Relaxed structures from a DFT study of the Frank–Shockley partial in InN (P63mc)

They can include metastable forms and reference structures, such as a clean host or a free molecule. Learned potentials proposed many of the starting structures, and made any amorphous part.

A clean dipole's atoms and cell (178 In and 178 N atoms), relaxed in r2SCAN:
356
Lattice="19.618 -21.3913 0.0413 17.0563 21.3913 -0.0498 0 0 7.0954" pbc="T T T"
In 20.764 -19.613 0.038
In 22.989 -16.708 0.043
N 23.068 -14.518 0.041
In 21.001 -13.873 0.026
N 21.06 -11.694 0.025
In 23.094 -10.919 0.041
N 23.123 -8.742 0.049
In 21.047 -8.147 0.028
N 29.247 -8.115 0.047
N 21.008 -5.991 0.028
In 20.817 -2.466 0.032
N 29.082 -2.05 0.044
In 2.966 -1.076 0.003
In 33.318 -1.138 0.018
N 14.499 -0.346 0.014
N 20.457 -0.343 0.01
In 16.521 0.367 0.022
In 22.482 0.393 0.005
N 3.235 1.116 0.007
In 7.521 1.916 0.023
N 16.042 2.465 0.02
N 7.55 4.134 0.015
N 13.708 5.112 0.039
In 9.518 5.154 0.032
In 15.704 5.947 0.002
N 9.577 7.346 0.019
In 7.489 7.878 0.011
N 15.642 8.096 -0.012
In 13.542 8.583 0.008
N 13.575 10.77 -0.001
In 9.533 11.079 0.006
In 15.582 11.63 -0.017
N 15.645 13.814 -0.023
In 13.574 14.433 -0.008
N 13.63 16.636 -0.008
In 15.687 17.399 -0.025
N 15.792 19.59 -0.032
N 27.181 -11.318 0.052
In 27.156 -7.622 0.072
N 27.207 -5.436 0.113
In 23.024 -5.215 0.059
In 29.125 -4.311 0.055
N 22.884 -3.076 0.077
N 9.629 1.26 0.087
In 13.957 2.998 0.08
In 26.897 -1.784 0.194
In 25.595 0.458 1.441
N 8.056 -1.979 1.628
In 28.584 2.18 1.601
N 24.889 2.474 1.585
N 7.753 -7.848 1.747
In 11.87 -7.741 1.729
N 11.819 -5.596 1.694
In 13.924 -5.21 1.745
In 7.905 -4.234 1.702
N 13.867 -3.107 1.737
In 11.941 -2.094 1.699
In 6.085 -1.084 1.748
N 30.473 1.068 1.702
In 34.665 1.758 1.744
In 10.701 2.311 1.724
In 22.897 3.184 1.708
N 28.725 4.444 1.653
In 30.82 4.871 1.699
N 22.755 5.319 1.708
In 24.815 5.875 1.654
In 18.769 6.064 1.745
N 24.785 8.008 1.686
In 28.938 8.094 1.692
N 18.698 8.21 1.738
In 22.773 8.782 1.711
N 22.74 10.93 1.717
In 24.838 11.377 1.699
In 18.674 11.723 1.738
N 18.723 13.895 1.734
In 22.839 14.456 1.712
N 16.741 16.73 1.749
In 18.809 17.437 1.735
In 16.876 20.285 1.741
N 19.684 -20.309 1.813
N 17.794 -17.445 1.78
In 19.866 -16.757 1.801
N 19.964 -14.574 1.799
N 13.818 -14.32 1.761
In 17.917 -13.875 1.78
In 24.079 -13.762 1.817
N 17.964 -11.697 1.779
N 24.143 -11.572 1.816
N 11.817 -11.134 1.751
In 20.023 -11.022 1.797
In 13.919 -10.725 1.76
In 26.142 -10.67 1.829
N 20.035 -8.855 1.801
N 13.884 -8.567 1.757
N 26.207 -8.478 1.843
In 17.992 -8.162 1.779
In 24.111 -7.969 1.824
In 30.145 -7.198 1.82
N 17.944 -6.012 1.775
N 24.108 -5.803 1.834
In 19.981 -5.324 1.801
N 30.183 -4.98 1.828
N 5.822 -4.747 1.756
In 32.188 -4.067 1.808
N 19.853 -3.182 1.806
In 17.826 -2.487 1.775
N 32.221 -1.857 1.796
N 1.901 -1.766 1.782
In 30.112 -1.166 1.802
N 17.477 -0.365 1.781
N 23.512 -0.241 1.79
In 13.301 0.169 1.761
In 19.495 0.376 1.786
N 6.421 1.126 1.782
In 4.316 1.822 1.78
N 12.871 2.248 1.808
N 19.025 2.487 1.758
In 16.996 3.201 1.79
N 4.437 4.011 1.778
N 10.599 4.503 1.799
In 6.485 4.811 1.79
N 16.751 5.326 1.775
In 12.564 5.581 1.797
N 6.539 7.016 1.787
N 12.587 7.759 1.782
In 10.496 8.238 1.794
In 16.631 8.828 1.761
N 10.562 10.429 1.782
N 16.634 10.993 1.757
In 12.531 11.42 1.773
N 12.606 13.618 1.767
In 16.662 14.542 1.75
In 26.099 -4.893 1.889
In 23.865 -2.349 1.854
N 26.006 -2.751 1.976
N 10.897 -2.777 3.415
N 27.487 1.765 3.366
In 25.849 3.113 3.356
N 25.788 5.221 3.424
In 27.924 5.399 3.433
In 14.873 -13.698 3.534
N 14.878 -11.52 3.534
In 10.847 -10.357 3.523
N 10.789 -8.189 3.52
In 14.946 -8.02 3.54
In 8.785 -7.284 3.526
N 14.895 -5.879 3.537
N 8.743 -5.088 3.52
In 10.883 -4.896 3.478
In 4.868 -3.988 3.54
In 14.859 -2.466 3.49
N 5.049 -1.786 3.537
In 9.056 -1.742 3.469
N 14.496 -0.349 3.505
In 16.516 0.373 3.534
N 33.591 1.057 3.518
In 31.543 1.789 3.474
N 21.968 2.488 3.484
In 19.964 3.224 3.53
N 31.75 4.01 3.473
N 19.755 5.36 3.518
In 15.694 5.941 3.545
In 21.791 6.026 3.484
N 27.873 7.566 3.462
N 15.64 8.092 3.535
N 21.737 8.167 3.485
In 25.882 8.473 3.457
In 19.709 8.892 3.511
N 25.81 10.632 3.472
N 13.574 10.769 3.546
N 19.697 11.048 3.511
In 15.581 11.63 3.53
In 21.764 11.665 3.492
N 15.643 13.814 3.525
N 21.793 13.834 3.491
In 13.573 14.433 3.54
In 19.763 14.573 3.506
N 13.628 16.636 3.54
N 19.848 16.756 3.506
In 15.685 17.399 3.523
N 15.789 19.59 3.515
In 20.767 -19.617 3.587
N 20.92 -17.433 3.576
In 16.769 -16.733 3.552
In 22.986 -16.708 3.591
N 16.869 -14.543 3.554
N 23.066 -14.519 3.589
In 21 -13.873 3.574
N 21.059 -11.694 3.572
N 27.187 -11.324 3.6
In 16.963 -10.971 3.552
In 23.092 -10.919 3.589
N 16.957 -8.81 3.554
N 23.123 -8.742 3.596
In 21.047 -8.147 3.575
N 29.247 -8.112 3.595
In 27.155 -7.619 3.619
N 21.009 -5.99 3.576
In 16.96 -5.309 3.551
In 23.024 -5.215 3.607
In 29.125 -4.311 3.603
N 16.867 -3.171 3.553
N 22.884 -3.076 3.625
In 20.817 -2.466 3.582
N 29.083 -2.05 3.592
In 2.983 -1.082 3.553
In 33.316 -1.138 3.565
N 20.46 -0.343 3.563
In 22.485 0.393 3.556
N 3.239 1.111 3.557
In 7.442 1.901 3.562
N 16.006 2.467 3.551
In 13.902 2.994 3.558
N 7.56 4.102 3.564
In 9.547 5.101 3.598
N 13.693 5.11 3.565
N 9.587 7.311 3.569
In 7.502 7.868 3.56
In 13.541 8.581 3.554
In 9.533 11.083 3.556
N 27.207 -5.434 3.661
In 26.897 -1.784 3.742
N 9.724 1.493 3.675
N 10.168 0.203 3.912
N 11.053 0.051 4.786
In 25.602 0.46 4.995
In 28.585 2.184 5.149
N 24.891 2.474 5.136
In 11.863 -2.212 5.178
N 30.474 1.068 5.25
N 28.725 4.447 5.202
In 30.821 4.871 5.246
In 24.817 5.875 5.199
N 24.786 8.008 5.229
In 28.936 8.086 5.234
In 24.838 11.377 5.247
N 17.794 -17.445 5.328
In 19.866 -16.757 5.348
N 19.964 -14.574 5.347
N 13.819 -14.32 5.307
In 17.917 -13.875 5.328
N 17.964 -11.697 5.326
N 11.814 -11.144 5.288
In 20.024 -11.023 5.345
In 13.915 -10.732 5.308
N 20.037 -8.857 5.349
N 13.872 -8.579 5.306
In 17.996 -8.163 5.327
N 7.753 -7.849 5.304
In 11.874 -7.714 5.301
N 17.951 -6.015 5.323
N 11.816 -5.557 5.294
In 19.983 -5.321 5.348
In 13.912 -5.153 5.296
N 5.832 -4.742 5.32
In 7.917 -4.217 5.337
N 13.841 -2.997 5.281
In 17.824 -2.467 5.324
N 32.221 -1.857 5.344
N 1.898 -1.766 5.323
In 6.103 -1.092 5.319
N 17.46 -0.345 5.324
N 23.517 -0.241 5.339
In 13.7 0.318 5.306
In 19.482 0.381 5.331
N 6.434 1.123 5.345
In 4.323 1.818 5.332
In 34.665 1.758 5.291
N 19.013 2.493 5.3
In 16.976 3.195 5.325
In 22.9 3.184 5.258
N 4.436 4.008 5.323
In 6.481 4.808 5.336
N 16.742 5.323 5.319
N 22.757 5.32 5.257
In 18.763 6.059 5.291
N 6.538 7.014 5.33
N 12.596 7.756 5.332
In 10.504 8.233 5.335
N 18.696 8.206 5.285
In 16.63 8.827 5.307
In 22.774 8.781 5.258
N 10.564 10.426 5.328
N 22.741 10.929 5.264
N 16.633 10.992 5.303
In 12.532 11.42 5.32
In 18.673 11.723 5.285
N 12.607 13.617 5.315
N 18.722 13.896 5.28
In 16.661 14.542 5.297
In 22.843 14.461 5.266
N 16.74 16.73 5.295
In 18.807 17.437 5.278
In 16.875 20.285 5.286
N 19.683 -20.309 5.36
In 24.079 -13.762 5.362
N 24.143 -11.572 5.363
In 26.141 -10.669 5.372
N 26.207 -8.477 5.389
In 24.11 -7.968 5.372
In 30.145 -7.198 5.369
N 24.108 -5.803 5.382
N 30.183 -4.98 5.377
In 26.099 -4.894 5.437
In 32.189 -4.066 5.356
N 19.849 -3.179 5.354
In 23.866 -2.349 5.402
N 8.084 -1.97 5.352
In 30.111 -1.165 5.35
N 12.994 2.285 5.396
N 10.637 4.513 5.386
In 12.589 5.576 5.356
N 26.006 -2.751 5.524
In 10.81 2.315 5.515
N 27.486 1.764 6.912
In 25.853 3.118 6.905
N 10.881 -2.559 6.999
In 31.543 1.789 7.022
N 21.963 2.488 7.03
N 31.75 4.01 7.021
N 25.789 5.227 6.972
In 27.926 5.404 6.982
In 21.789 6.026 7.03
N 27.876 7.572 7.013
N 21.737 8.167 7.033
In 25.877 8.465 7.005
N 25.802 10.622 7.02
In 21.763 11.663 7.038
N 21.788 13.83 7.036
N 20.921 -17.43 7.123
In 16.769 -16.733 7.1
N 16.868 -14.543 7.102
In 14.871 -13.698 7.082
N 14.876 -11.521 7.082
In 16.962 -10.972 7.099
In 10.845 -10.389 7.064
N 16.959 -8.812 7.099
N 10.789 -8.236 7.058
In 14.95 -8.019 7.071
In 8.819 -7.304 7.072
N 14.901 -5.878 7.053
In 16.963 -5.305 7.093
N 8.795 -5.132 7.068
In 10.886 -4.744 7.055
In 4.847 -3.98 7.085
N 16.863 -3.167 7.091
In 14.849 -2.462 7.079
N 5.019 -1.781 7.08
In 9.229 -1.155 7.056
N 33.592 1.056 7.066
In 19.956 3.222 7.074
N 19.753 5.359 7.065
In 19.708 8.891 7.057
N 19.696 11.047 7.058
In 19.76 14.571 7.054
N 19.835 16.753 7.053
